Relaxed point defects in Y2Mo3O12 (Pbcn)

Each is one defect in a periodic cell, named by the atoms that it adds and removes. Nearby atoms may have rearranged, and its site needn't be the most stable one. Unless it was free, the lattice is the bulk crystal's, which may come from another functional.

Mo in place of one Y atom (Mo13O48Y7, charge +3), loosely relaxed in r2SCAN:
68
Lattice="0 10.0194 0 0 0 10.1281 13.9813 0 0" pbc="T T T"
O 10.784 3.13 0.191
Mo 1.594 2.503 0.308
O 10.337 8.224 0.272
Y 5.375 7.493 0.351
O 13.724 3.066 0.599
O 7.45 8.227 0.656
O 12.15 5.541 0.812
O 8.924 0.654 0.892
Mo 12.1 3.82 1.093
Mo 8.977 8.938 1.177
O 7.868 3.744 1.4
O 13.293 8.796 1.355
O 1.221 1 1.461
O 5.813 5.765 1.676
O 2.109 3.471 1.873
O 4.667 8.62 2.187
Mo 6.98 4.753 2.541
Mo 0.139 9.855 2.457
O 11.851 3.528 2.793
O 9.205 8.63 2.887
O 12.962 0.803 3.316
O 8.118 5.781 3.388
O 1.039 8.904 3.611
O 6.112 3.726 3.687
Mo 1.977 3.898 3.713
Mo 4.955 8.915 3.905
O 1.894 5.613 4.036
O 4.949 0.627 4.243
O 0.507 3.165 4.261
O 6.502 8.237 4.354
O 3.283 3.211 4.616
Y 12.3 2.502 4.791
Y 8.596 7.503 4.768
O 3.684 8.135 4.871
O 10.685 6.803 5.276
O 10.328 1.785 5.351
Y 5.385 2.514 5.375
Y 1.666 7.51 5.37
O 13.514 6.947 5.647
O 7.441 1.775 5.774
O 12.158 4.406 5.898
O 8.938 9.36 5.997
Mo 12.028 6.152 6.182
Mo 8.979 1.072 6.27
O 7.814 6.232 6.437
O 13.284 1.298 6.508
O 5.758 4.227 6.771
O 1.262 9.302 6.863
O 2.133 6.229 7.269
O 4.575 1.501 7.401
Mo 6.932 5.257 7.603
Mo 0.143 0.335 7.69
O 11.825 6.486 7.909
O 9.196 1.385 7.988
O 8.063 4.222 8.479
O 12.992 9.347 8.538
O 6.078 6.318 8.727
O 0.978 1.464 8.937
Mo 1.954 5.914 8.979
Mo 4.798 1.186 9.091
O 1.827 4.069 9.388
O 4.826 9.491 9.354
O 0.495 6.691 9.496
O 6.32 1.856 9.573
Y 8.592 2.518 9.834
Y 12.3 7.519 9.811
O 3.272 6.617 9.854
O 3.328 1.942 10.068

Mo in place of one Y atom (Mo13O48Y7, charge +1, atomic moments summing to 1.8 μB), loosely relaxed in r2SCAN:
68
Lattice="0 10.0194 0 0 0 10.1281 13.9813 0 0" pbc="T T T"
O 10.738 3.105 0.193
O 10.33 8.206 0.243
Mo 1.575 2.495 0.312
Y 5.309 7.524 0.324
O 13.647 3.045 0.581
O 7.451 8.198 0.643
O 12.119 5.525 0.818
O 8.906 0.631 0.858
Mo 12.077 3.792 1.09
Mo 8.979 8.913 1.149
O 7.865 3.758 1.411
O 13.25 8.734 1.402
O 1.197 0.878 1.549
O 5.821 5.788 1.678
O 2.076 3.549 1.922
O 4.673 8.608 2.213
Mo 6.972 4.771 2.546
Mo 0.137 9.81 2.493
O 11.848 3.504 2.805
O 9.212 8.623 2.869
O 12.954 0.762 3.388
O 8.119 5.797 3.394
O 1.07 8.854 3.645
O 6.114 3.753 3.702
Mo 1.964 3.919 3.709
Mo 4.958 8.91 3.93
O 1.894 5.649 4.017
O 4.954 0.623 4.266
O 0.489 3.208 4.307
O 6.516 8.239 4.37
O 3.305 3.238 4.602
Y 12.353 2.462 4.78
Y 8.621 7.516 4.754
O 3.717 8.118 4.908
O 10.307 1.809 5.33
O 10.671 6.796 5.287
Y 5.321 2.529 5.398
Y 1.656 7.497 5.378
O 7.427 1.799 5.721
O 13.497 6.912 5.661
O 12.115 4.385 5.911
O 8.921 9.385 5.962
Mo 8.959 1.101 6.239
Mo 12.014 6.126 6.202
O 7.855 6.256 6.442
O 13.237 1.281 6.515
O 5.799 4.26 6.758
O 1.267 9.289 6.845
O 2.134 6.23 7.214
O 4.614 1.528 7.38
Mo 6.966 5.281 7.604
Mo 0.137 0.314 7.689
O 11.808 6.453 7.925
O 9.156 1.408 7.963
O 8.096 4.244 8.479
O 12.981 9.315 8.547
O 6.122 6.345 8.726
O 0.969 1.411 8.875
Mo 1.972 5.922 8.949
Mo 4.814 1.225 9.097
O 1.888 4.17 9.284
O 4.88 9.51 9.366
O 0.489 6.691 9.49
O 6.333 1.924 9.605
Y 8.579 2.519 9.839
O 3.318 6.648 9.825
Y 12.377 7.502 9.841
O 3.419 1.938 10.036

Mo in place of one Y atom (Mo13O48Y7, charge -1, atomic moments summing to 1.9 μB), loosely relaxed in r2SCAN:
68
Lattice="0 10.0194 0 0 0 10.1281 13.9813 0 0" pbc="T T T"
O 10.693 3.104 0.177
O 10.309 8.184 0.211
Mo 1.551 2.482 0.3
Y 5.267 7.543 0.316
O 13.601 3.095 0.628
O 7.452 8.16 0.671
O 8.899 0.606 0.835
O 12.097 5.555 0.819
Mo 12.042 3.801 1.114
Mo 8.984 8.889 1.139
O 7.858 3.77 1.414
O 13.219 8.717 1.403
O 1.131 0.884 1.542
O 5.816 5.799 1.699
O 2.1 3.539 1.996
O 4.667 8.599 2.238
Mo 0.122 9.794 2.499
Mo 6.971 4.78 2.556
O 11.809 3.513 2.85
O 9.257 8.616 2.862
O 12.945 0.744 3.43
O 8.129 5.807 3.402
O 6.129 3.762 3.718
Mo 1.975 3.954 3.724
O 1.089 8.842 3.652
Mo 4.974 8.915 3.946
O 1.942 5.707 3.984
O 4.989 0.633 4.256
O 0.488 3.256 4.344
O 6.543 8.246 4.368
O 3.329 3.258 4.635
Y 8.648 7.529 4.74
Y 12.396 2.462 4.758
O 3.756 8.141 4.956
O 10.298 1.84 5.314
O 10.676 6.792 5.26
Y 5.276 2.538 5.427
Y 1.659 7.5 5.383
O 7.429 1.83 5.71
O 13.505 6.856 5.672
O 12.083 4.367 5.948
O 8.93 9.403 5.937
Mo 8.96 1.125 6.22
Mo 12.002 6.11 6.206
O 7.868 6.304 6.449
O 13.214 1.286 6.5
O 5.812 4.302 6.743
O 1.251 9.254 6.807
O 2.151 6.196 7.178
O 4.618 1.537 7.343
Mo 6.981 5.306 7.602
Mo 0.109 0.284 7.672
O 9.164 1.426 7.943
O 11.758 6.459 7.914
O 8.111 4.261 8.463
O 12.95 9.267 8.531
O 6.14 6.354 8.738
O 0.938 1.343 8.84
Mo 1.985 5.907 8.933
Mo 4.838 1.211 9.079
O 1.859 4.169 9.318
O 0.479 6.682 9.447
O 4.919 9.469 9.365
O 6.374 1.93 9.605
Y 8.581 2.52 9.837
O 3.334 6.631 9.845
Y 12.416 7.478 9.852
O 3.47 1.883 9.995

Mo in place of one Y atom (Mo13O48Y7, charge -3), loosely relaxed in r2SCAN:
68
Lattice="0 10.0194 0 0 0 10.1281 13.9813 0 0" pbc="T T T"
O 10.681 3.069 0.183
O 10.297 8.163 0.176
Mo 1.558 2.464 0.301
Y 5.242 7.54 0.306
O 13.618 3.093 0.632
O 7.45 8.139 0.681
O 8.893 0.589 0.814
O 12.099 5.55 0.806
Mo 12.05 3.789 1.113
Mo 8.991 8.872 1.122
O 7.859 3.781 1.39
O 13.208 8.695 1.421
O 1.113 0.888 1.522
O 5.815 5.804 1.724
O 2.073 3.491 2.009
O 4.657 8.583 2.243
Mo 0.139 9.786 2.512
Mo 6.988 4.782 2.554
O 9.288 8.612 2.849
O 11.797 3.489 2.856
O 8.164 5.811 3.385
O 12.961 0.748 3.45
O 6.177 3.755 3.728
Mo 1.989 3.974 3.721
O 1.142 8.826 3.653
Mo 4.994 8.911 3.945
O 1.981 5.751 3.952
O 5.036 0.632 4.24
O 6.575 8.237 4.338
O 0.48 3.29 4.359
O 3.369 3.26 4.628
Y 8.674 7.533 4.721
Y 12.443 2.459 4.763
O 3.801 8.151 4.99
O 10.688 6.801 5.241
O 10.293 1.864 5.285
Y 5.254 2.541 5.441
Y 1.68 7.498 5.39
O 7.433 1.841 5.719
O 13.517 6.836 5.692
O 8.941 9.409 5.909
O 12.057 4.367 5.97
Mo 8.974 1.136 6.204
Mo 12.002 6.111 6.215
O 7.885 6.332 6.437
O 13.19 1.315 6.517
O 5.828 4.33 6.725
O 1.271 9.246 6.799
O 2.177 6.172 7.151
O 4.629 1.578 7.333
Mo 7.006 5.316 7.591
Mo 0.108 0.278 7.677
O 9.191 1.427 7.929
O 11.727 6.473 7.913
O 8.144 4.258 8.43
O 12.945 9.248 8.56
O 6.18 6.355 8.747
O 0.912 1.336 8.863
Mo 1.991 5.874 8.919
Mo 4.837 1.206 9.084
O 1.864 4.145 9.349
O 0.471 6.646 9.431
O 4.911 9.446 9.387
O 6.402 1.938 9.598
Y 8.583 2.513 9.822
O 3.376 6.59 9.825
Y 12.456 7.482 9.864
O 3.432 1.866 9.97

Mo in place of one Y atom (Mo13O48Y7, charge -2, atomic moments summing to 1 μB), loosely relaxed in r2SCAN:
68
Lattice="0 10.0194 0 0 0 10.1281 13.9813 0 0" pbc="T T T"
O 10.684 3.086 0.178
O 10.306 8.173 0.203
Mo 1.549 2.478 0.303
Y 5.255 7.546 0.314
O 13.6 3.103 0.635
O 7.452 8.149 0.681
O 8.895 0.598 0.83
O 12.094 5.558 0.812
Mo 12.037 3.8 1.116
Mo 8.986 8.882 1.137
O 7.865 3.776 1.416
O 13.22 8.699 1.409
O 1.118 0.888 1.535
O 5.815 5.799 1.704
O 2.085 3.534 1.995
O 4.663 8.588 2.244
Mo 0.123 9.789 2.5
Mo 6.975 4.783 2.558
O 11.79 3.497 2.855
O 9.27 8.615 2.863
O 12.946 0.737 3.438
O 8.135 5.812 3.404
O 6.138 3.763 3.722
Mo 1.975 3.969 3.72
O 1.097 8.837 3.656
O 1.962 5.732 3.968
Mo 4.975 8.916 3.951
O 4.99 0.636 4.253
O 0.486 3.254 4.34
O 6.551 8.253 4.37
O 3.338 3.265 4.638
Y 8.651 7.535 4.737
Y 12.41 2.461 4.754
O 3.762 8.142 4.967
O 10.296 1.849 5.305
O 10.675 6.792 5.255
Y 5.256 2.542 5.436
Y 1.661 7.504 5.386
O 7.427 1.834 5.702
O 13.505 6.846 5.67
O 8.934 9.406 5.933
O 12.074 4.365 5.955
Mo 8.96 1.133 6.213
Mo 12 6.107 6.207
O 13.213 1.302 6.495
O 7.875 6.323 6.453
O 5.823 4.317 6.735
O 1.246 9.249 6.799
O 2.15 6.183 7.171
O 4.631 1.565 7.337
Mo 6.989 5.315 7.602
Mo 0.099 0.285 7.675
O 9.165 1.438 7.936
O 11.752 6.46 7.913
O 8.124 4.271 8.46
O 12.944 9.256 8.543
O 6.146 6.358 8.743
O 0.913 1.35 8.849
Mo 1.987 5.894 8.93
Mo 4.839 1.206 9.082
O 1.85 4.156 9.323
O 0.479 6.675 9.447
O 4.917 9.454 9.38
O 6.39 1.941 9.598
Y 8.575 2.519 9.835
O 3.339 6.615 9.852
Y 12.428 7.476 9.856
O 3.448 1.869 9.974

Mo in place of one Y atom (Mo13O48Y7, atomic moments summing to 2.8 μB), loosely relaxed in r2SCAN:
68
Lattice="0 10.0194 0 0 0 10.1281 13.9813 0 0" pbc="T T T"
O 10.705 3.116 0.203
O 10.318 8.195 0.223
Mo 1.559 2.486 0.303
Y 5.293 7.53 0.325
O 13.598 3.096 0.633
O 7.452 8.179 0.66
O 8.908 0.617 0.848
O 12.093 5.559 0.831
Mo 12.047 3.818 1.12
Mo 8.983 8.901 1.144
O 7.859 3.763 1.415
O 13.237 8.726 1.4
O 1.169 0.876 1.538
O 5.816 5.792 1.69
O 2.11 3.56 1.988
O 4.677 8.604 2.225
Mo 0.125 9.808 2.488
Mo 6.97 4.774 2.553
O 11.794 3.519 2.839
O 9.24 8.616 2.863
O 12.938 0.757 3.384
O 8.121 5.804 3.4
O 1.072 8.852 3.638
O 6.122 3.758 3.713
Mo 1.972 3.941 3.725
Mo 4.968 8.913 3.938
O 1.912 5.687 4.01
O 4.968 0.628 4.261
O 0.488 3.221 4.321
O 6.532 8.249 4.378
O 3.319 3.25 4.636
Y 8.634 7.525 4.749
Y 12.382 2.467 4.767
O 3.735 8.129 4.925
O 10.304 1.833 5.319
O 10.671 6.791 5.279
Y 5.292 2.535 5.415
Y 1.657 7.499 5.376
O 7.43 1.818 5.713
O 13.5 6.883 5.666
O 12.101 4.374 5.932
O 8.935 9.4 5.945
Mo 8.963 1.12 6.226
Mo 12.009 6.116 6.205
O 7.86 6.285 6.45
O 13.219 1.268 6.488
O 5.807 4.285 6.751
O 1.258 9.253 6.814
O 2.153 6.218 7.208
O 4.626 1.53 7.361
Mo 6.974 5.296 7.606
Mo 0.119 0.286 7.666
O 9.167 1.427 7.949
O 11.788 6.45 7.921
O 8.104 4.257 8.475
O 12.963 9.274 8.531
O 6.129 6.349 8.735
O 0.947 1.354 8.827
Mo 1.977 5.912 8.945
Mo 4.835 1.2 9.084
O 1.877 4.167 9.292
O 4.904 9.472 9.357
O 0.49 6.684 9.474
O 6.369 1.911 9.59
Y 8.577 2.519 9.838
O 3.324 6.636 9.83
Y 12.39 7.498 9.839
O 3.48 1.891 10.011

Mo in place of one Y atom (Mo13O48Y7, charge +2, atomic moments summing to 0.9 μB), loosely relaxed in r2SCAN:
68
Lattice="0 10.0194 0 0 0 10.1281 13.9813 0 0" pbc="T T T"
O 10.774 3.114 0.201
Mo 1.589 2.499 0.318
Y 5.331 7.49 0.343
O 10.329 8.207 0.255
O 13.713 3.059 0.594
O 7.446 8.203 0.643
O 12.139 5.53 0.813
O 8.908 0.634 0.866
Mo 12.102 3.808 1.096
Mo 8.973 8.916 1.157
O 7.875 3.746 1.399
O 13.276 8.779 1.378
O 1.207 0.967 1.519
O 5.821 5.766 1.674
O 2.095 3.552 1.905
O 4.682 8.611 2.202
Mo 6.985 4.756 2.539
Mo 0.14 9.847 2.477
O 11.853 3.524 2.799
O 9.203 8.618 2.872
O 12.95 0.79 3.344
O 8.121 5.788 3.387
O 1.054 8.888 3.625
O 6.128 3.73 3.69
Mo 1.971 3.921 3.708
Mo 4.959 8.909 3.921
O 1.894 5.646 4.033
O 4.949 0.622 4.259
O 0.503 3.186 4.283
O 6.513 8.24 4.374
O 3.307 3.236 4.595
Y 12.346 2.482 4.798
Y 8.612 7.508 4.763
O 3.704 8.123 4.889
O 10.316 1.809 5.334
O 10.67 6.791 5.296
Y 5.344 2.526 5.374
Y 1.657 7.502 5.379
O 7.432 1.793 5.74
O 13.498 6.932 5.651
O 12.142 4.393 5.914
O 8.935 9.381 5.966
Mo 8.97 1.094 6.244
Mo 12.023 6.137 6.2
O 7.827 6.236 6.437
O 13.255 1.286 6.507
O 5.773 4.234 6.769
O 1.266 9.29 6.851
O 2.126 6.224 7.248
O 4.593 1.508 7.396
Mo 6.946 5.261 7.604
Mo 0.138 0.319 7.689
O 11.823 6.467 7.925
O 9.173 1.401 7.968
O 8.076 4.225 8.48
O 12.979 9.325 8.541
O 6.102 6.326 8.727
O 0.971 1.416 8.89
Mo 1.956 5.915 8.972
Mo 4.793 1.2 9.094
O 1.838 4.125 9.338
O 4.842 9.504 9.364
O 0.491 6.693 9.503
O 6.313 1.881 9.584
Y 8.6 2.513 9.834
O 3.301 6.634 9.831
Y 12.351 7.527 9.824
O 3.336 1.946 10.056

Mo in place of one Y atom (Mo13O48Y7, charge +3), loosely relaxed in HSE06:
68
Lattice="0 10.0194 0 0 0 10.1281 13.9813 0 0" pbc="T T T"
O 10.757 3.116 0.236
Mo 1.565 2.506 0.299
Y 5.396 7.489 0.337
O 10.369 8.208 0.311
O 13.691 3.042 0.504
O 7.489 8.209 0.559
O 8.92 0.612 0.848
O 12.153 5.503 0.771
Mo 12.106 3.798 1.062
Mo 8.978 8.913 1.144
O 1.183 1.001 1.422
O 7.89 3.74 1.431
O 13.271 8.798 1.394
O 5.857 5.754 1.642
O 2.018 3.437 1.887
O 4.768 8.602 2.218
Mo 6.98 4.743 2.537
Mo 0.144 9.857 2.451
O 11.955 3.511 2.759
O 9.106 8.608 2.849
O 13.006 0.79 3.348
O 8.073 5.77 3.417
O 6.095 3.72 3.648
O 1.06 8.912 3.573
Mo 1.972 3.866 3.722
Mo 4.954 8.894 3.936
O 1.895 5.562 4.066
O 4.955 0.588 4.285
O 0.558 3.133 4.352
O 6.462 8.215 4.456
O 3.313 3.198 4.552
Y 12.326 2.514 4.8
Y 8.578 7.501 4.78
O 3.648 8.115 4.828
O 10.658 6.812 5.329
O 10.363 1.798 5.39
Y 5.406 2.513 5.355
Y 1.637 7.505 5.358
O 13.476 6.966 5.55
O 7.485 1.799 5.673
O 12.166 4.449 5.857
O 8.939 9.405 5.949
Mo 8.981 1.097 6.24
Mo 12.038 6.175 6.159
O 7.839 6.233 6.474
O 13.254 1.306 6.551
O 5.806 4.233 6.736
O 1.209 9.32 6.837
O 2.034 6.244 7.31
O 4.67 1.52 7.442
Mo 6.933 5.265 7.603
Mo 0.139 0.354 7.7
O 11.927 6.511 7.879
O 9.095 1.406 7.954
O 8.018 4.23 8.511
O 13.031 9.366 8.573
O 6.057 6.317 8.694
O 0.996 1.48 8.916
Mo 1.945 5.926 9.011
Mo 4.788 1.213 9.128
O 1.819 4.095 9.441
O 4.815 9.535 9.399
O 0.54 6.709 9.597
O 6.271 1.879 9.673
Y 8.574 2.519 9.847
O 3.298 6.623 9.804
Y 12.326 7.515 9.821
O 3.288 1.965 10.062

Mo in place of one Y atom (Mo13O48Y7, charge +2, atomic moments summing to 0.9 μB), loosely relaxed in HSE06:
68
Lattice="0 10.0194 0 0 0 10.1281 13.9813 0 0" pbc="T T T"
O 10.751 3.101 0.244
Mo 1.568 2.5 0.311
Y 5.358 7.486 0.331
O 10.361 8.187 0.298
O 13.688 3.037 0.504
O 7.486 8.181 0.549
O 8.909 0.593 0.823
O 12.147 5.491 0.775
Mo 12.111 3.787 1.065
Mo 8.973 8.891 1.125
O 7.897 3.741 1.428
O 13.253 8.776 1.416
O 1.162 0.956 1.48
O 5.861 5.753 1.642
O 2.001 3.527 1.932
O 4.778 8.593 2.229
Mo 6.986 4.746 2.534
Mo 0.139 9.843 2.472
O 11.962 3.508 2.763
O 9.107 8.595 2.836
O 12.994 0.777 3.377
O 8.079 5.776 3.415
O 6.107 3.725 3.649
O 1.067 8.892 3.589
Mo 1.967 3.89 3.724
Mo 4.96 8.89 3.949
O 1.892 5.594 4.072
O 4.956 0.586 4.298
O 0.553 3.157 4.378
O 3.334 3.223 4.541
O 6.471 8.216 4.472
Y 12.368 2.49 4.81
Y 8.591 7.509 4.774
O 3.666 8.108 4.843
O 10.644 6.803 5.344
O 10.348 1.826 5.376
Y 5.371 2.525 5.354
Y 1.63 7.5 5.371
O 7.476 1.819 5.647
O 13.462 6.951 5.557
O 12.149 4.438 5.87
O 8.936 9.425 5.923
Mo 8.97 1.12 6.217
Mo 12.029 6.162 6.173
O 13.225 1.292 6.545
O 7.85 6.238 6.472
O 5.818 4.242 6.736
O 1.211 9.306 6.822
O 2.03 6.247 7.291
O 4.683 1.527 7.435
Mo 6.947 5.269 7.602
Mo 0.132 0.337 7.695
O 9.075 1.423 7.935
O 11.924 6.491 7.891
O 8.032 4.234 8.511
O 13.019 9.338 8.575
O 6.079 6.323 8.694
O 0.988 1.426 8.857
Mo 1.952 5.931 9.004
Mo 4.787 1.226 9.127
O 1.833 4.159 9.38
O 4.832 9.547 9.407
O 0.537 6.715 9.601
O 6.265 1.903 9.68
Y 8.582 2.513 9.846
O 3.324 6.643 9.788
Y 12.372 7.522 9.832
O 3.297 1.964 10.042

Mo in place of one Y atom (Mo13O48Y7, charge +1, atomic moments summing to 1.9 μB), loosely relaxed in HSE06:
68
Lattice="0 10.0194 0 0 0 10.1281 13.9813 0 0" pbc="T T T"
O 10.705 3.099 0.247
Mo 1.548 2.498 0.302
Y 5.335 7.522 0.314
O 10.363 8.182 0.285
O 13.607 3.03 0.501
O 7.496 8.17 0.551
O 8.912 0.587 0.814
O 12.123 5.491 0.782
Mo 12.079 3.776 1.071
Mo 8.983 8.886 1.118
O 7.882 3.751 1.44
O 13.225 8.733 1.437
O 1.147 0.866 1.513
O 5.86 5.776 1.645
O 1.99 3.519 1.951
O 4.777 8.593 2.242
Mo 6.971 4.76 2.54
Mo 0.131 9.806 2.487
O 11.94 3.49 2.778
O 9.124 8.596 2.833
O 12.995 0.756 3.412
O 8.074 5.785 3.422
O 1.077 8.856 3.609
O 6.093 3.746 3.661
Mo 1.962 3.893 3.725
Mo 4.965 8.892 3.958
O 1.901 5.602 4.055
O 4.965 0.589 4.305
O 0.547 3.178 4.401
O 3.335 3.224 4.545
O 6.482 8.219 4.472
Y 12.383 2.471 4.789
Y 8.603 7.517 4.765
O 3.684 8.107 4.863
O 10.642 6.808 5.339
O 10.341 1.829 5.373
Y 5.345 2.527 5.382
Y 1.629 7.496 5.368
O 7.474 1.832 5.63
O 13.46 6.928 5.568
O 12.124 4.426 5.87
O 8.928 9.432 5.919
Mo 8.961 1.129 6.21
Mo 12.021 6.148 6.175
O 13.205 1.285 6.549
O 7.87 6.264 6.477
O 5.837 4.271 6.724
O 1.205 9.305 6.812
O 2.047 6.262 7.258
O 4.707 1.547 7.417
Mo 6.963 5.289 7.602
Mo 0.124 0.328 7.694
O 9.059 1.434 7.928
O 11.905 6.477 7.891
O 8.047 4.253 8.509
O 13.016 9.324 8.578
O 6.097 6.343 8.692
O 0.978 1.419 8.84
Mo 1.973 5.943 8.981
Mo 4.806 1.239 9.127
O 1.885 4.208 9.327
O 4.879 9.543 9.405
O 0.538 6.71 9.585
O 6.291 1.929 9.693
O 3.347 6.663 9.782
Y 8.556 2.516 9.851
Y 12.405 7.496 9.851
O 3.383 1.938 10.01

Mo in place of one Y atom (Mo13O48Y7, atomic moments summing to 2.8 μB), relaxed in HSE06:
68
Lattice="0 10.0194 0 0 0 10.1281 13.9813 0 0" pbc="T T T"
Mo 1.533 2.485 0.286
O 10.67 3.109 0.255
Y 5.319 7.532 0.31
O 10.347 8.174 0.266
O 13.538 3.081 0.564
O 7.497 8.152 0.577
O 8.914 0.579 0.814
O 12.079 5.532 0.81
Mo 12.035 3.807 1.108
Mo 8.986 8.878 1.12
O 7.879 3.762 1.44
O 13.2 8.715 1.444
O 1.118 0.841 1.511
O 5.857 5.782 1.658
O 2.026 3.546 2.03
O 4.78 8.591 2.248
Mo 6.974 4.769 2.547
Mo 0.112 9.797 2.49
O 11.869 3.513 2.823
O 9.158 8.594 2.836
O 12.968 0.75 3.409
O 8.083 5.796 3.425
O 1.072 8.852 3.61
O 6.109 3.753 3.672
Mo 1.973 3.916 3.753
Mo 4.978 8.898 3.961
O 1.916 5.643 4.053
O 4.982 0.597 4.291
O 0.534 3.198 4.419
O 6.501 8.231 4.472
O 3.352 3.236 4.591
Y 12.406 2.475 4.779
Y 8.615 7.528 4.762
O 3.704 8.12 4.877
O 10.642 6.804 5.329
O 10.33 1.857 5.36
Y 5.319 2.533 5.397
Y 1.632 7.496 5.363
O 7.476 1.849 5.626
O 13.46 6.903 5.582
O 12.1 4.415 5.897
O 8.94 9.442 5.907
Mo 8.964 1.145 6.201
Mo 12.012 6.138 6.184
O 13.174 1.259 6.516
O 7.88 6.291 6.484
O 5.849 4.296 6.717
O 1.197 9.261 6.774
O 2.07 6.258 7.248
O 4.729 1.543 7.382
Mo 6.976 5.301 7.603
Mo 0.1 0.286 7.658
O 9.079 1.447 7.918
O 11.874 6.47 7.896
O 8.067 4.266 8.5
O 12.988 9.281 8.559
O 6.11 6.344 8.703
O 0.958 1.347 8.769
Mo 1.976 5.942 8.974
Mo 4.851 1.211 9.101
O 1.88 4.217 9.31
O 4.922 9.498 9.379
O 0.53 6.708 9.568
O 6.346 1.916 9.666
Y 8.556 2.514 9.848
O 3.351 6.657 9.794
Y 12.412 7.492 9.853
O 3.477 1.89 9.97

Mo in place of one Y atom (Mo13O48Y7, charge -1, atomic moments summing to 1.9 μB), loosely relaxed in HSE06:
68
Lattice="0 10.0194 0 0 0 10.1281 13.9813 0 0" pbc="T T T"
O 10.661 3.092 0.227
Mo 1.525 2.49 0.279
Y 5.282 7.54 0.301
O 10.336 8.163 0.255
O 13.545 3.079 0.565
O 7.492 8.133 0.586
O 8.903 0.567 0.802
O 12.094 5.531 0.804
Mo 12.034 3.791 1.105
Mo 8.983 8.865 1.114
O 7.878 3.769 1.44
O 13.188 8.708 1.449
O 1.086 0.847 1.518
O 5.856 5.785 1.667
O 2.023 3.534 2.044
O 4.767 8.587 2.26
Mo 6.974 4.773 2.549
Mo 0.112 9.786 2.499
O 11.892 3.511 2.84
O 9.17 8.592 2.835
O 8.087 5.798 3.429
O 12.981 0.742 3.45
O 1.091 8.839 3.621
O 6.114 3.755 3.675
Mo 1.977 3.931 3.754
O 1.939 5.663 4.022
Mo 4.98 8.899 3.969
O 4.995 0.601 4.289
O 0.538 3.237 4.445
O 6.509 8.23 4.467
O 3.362 3.246 4.593
Y 12.42 2.476 4.762
Y 8.626 7.532 4.752
O 3.721 8.128 4.904
O 10.639 6.805 5.312
O 10.325 1.864 5.358
Y 5.305 2.535 5.409
Y 1.63 7.492 5.373
O 7.476 1.861 5.622
O 13.458 6.885 5.585
O 12.076 4.409 5.912
O 8.937 9.446 5.898
Mo 8.962 1.151 6.195
Mo 12.003 6.133 6.185
O 13.165 1.273 6.523
O 7.885 6.307 6.484
O 5.853 4.312 6.71
O 1.185 9.261 6.767
O 2.062 6.232 7.208
O 4.732 1.549 7.367
Mo 6.982 5.309 7.6
Mo 0.086 0.283 7.659
O 9.074 1.446 7.913
O 11.848 6.477 7.888
O 8.073 4.27 8.49
O 12.97 9.276 8.553
O 6.12 6.346 8.704
O 0.95 1.332 8.771
Mo 1.985 5.938 8.957
Mo 4.861 1.219 9.098
O 1.857 4.217 9.332
O 4.942 9.495 9.382
O 0.523 6.717 9.548
O 6.353 1.938 9.681
O 3.361 6.655 9.821
O 3.477 1.878 9.95
Y 8.57 2.515 9.851
Y 12.446 7.464 9.871

Mo in place of one Y atom (Mo13O48Y7, charge -2, atomic moments summing to 1 μB), loosely relaxed in HSE06:
68
Lattice="0 10.0194 0 0 0 10.1281 13.9813 0 0" pbc="T T T"
O 10.663 3.085 0.234
O 10.34 8.138 0.245
Mo 1.548 2.48 0.264
Y 5.245 7.551 0.297
O 13.516 3.083 0.592
O 7.505 8.129 0.633
O 8.939 0.557 0.802
O 12.051 5.524 0.805
Mo 12.007 3.795 1.107
Mo 9.006 8.857 1.121
O 7.895 3.768 1.433
O 1.099 0.815 1.533
O 13.175 8.697 1.463
O 5.87 5.777 1.695
O 2.036 3.527 2.046
O 4.753 8.565 2.305
Mo 0.102 9.776 2.507
Mo 6.994 4.765 2.557
O 11.823 3.51 2.836
O 9.218 8.597 2.847
O 12.957 0.747 3.427
O 8.109 5.798 3.441
O 1.068 8.84 3.632
O 6.141 3.746 3.682
Mo 1.98 3.942 3.748
O 1.934 5.679 4.003
Mo 4.978 8.916 3.995
O 4.985 0.623 4.275
O 0.527 3.241 4.424
O 6.521 8.263 4.491
O 3.362 3.271 4.595
Y 8.627 7.543 4.742
Y 12.417 2.485 4.75
O 3.719 8.156 4.946
O 10.324 1.88 5.302
O 10.647 6.801 5.287
Y 1.648 7.469 5.422
Y 5.295 2.538 5.468
O 13.453 6.884 5.589
O 7.481 1.85 5.661
O 12.071 4.402 5.904
O 8.974 9.45 5.895
Mo 8.993 1.157 6.188
Mo 11.996 6.13 6.178
O 13.134 1.281 6.502
O 7.929 6.367 6.508
O 5.901 4.377 6.674
O 1.15 9.271 6.762
O 2.068 6.272 7.183
O 4.691 1.657 7.328
Mo 0.043 0.287 7.649
Mo 7.025 5.339 7.602
O 9.182 1.457 7.895
O 11.807 6.468 7.879
O 8.121 4.28 8.465
O 12.906 9.29 8.532
O 6.161 6.347 8.725
O 0.885 1.332 8.77
Mo 1.992 5.919 8.959
Mo 4.837 1.198 9.084
O 1.859 4.162 9.347
O 0.477 6.73 9.496
O 4.925 9.448 9.465
O 6.458 1.867 9.552
Y 8.499 2.482 9.823
Y 12.474 7.458 9.841
O 3.389 6.58 9.88
O 3.402 1.836 9.966
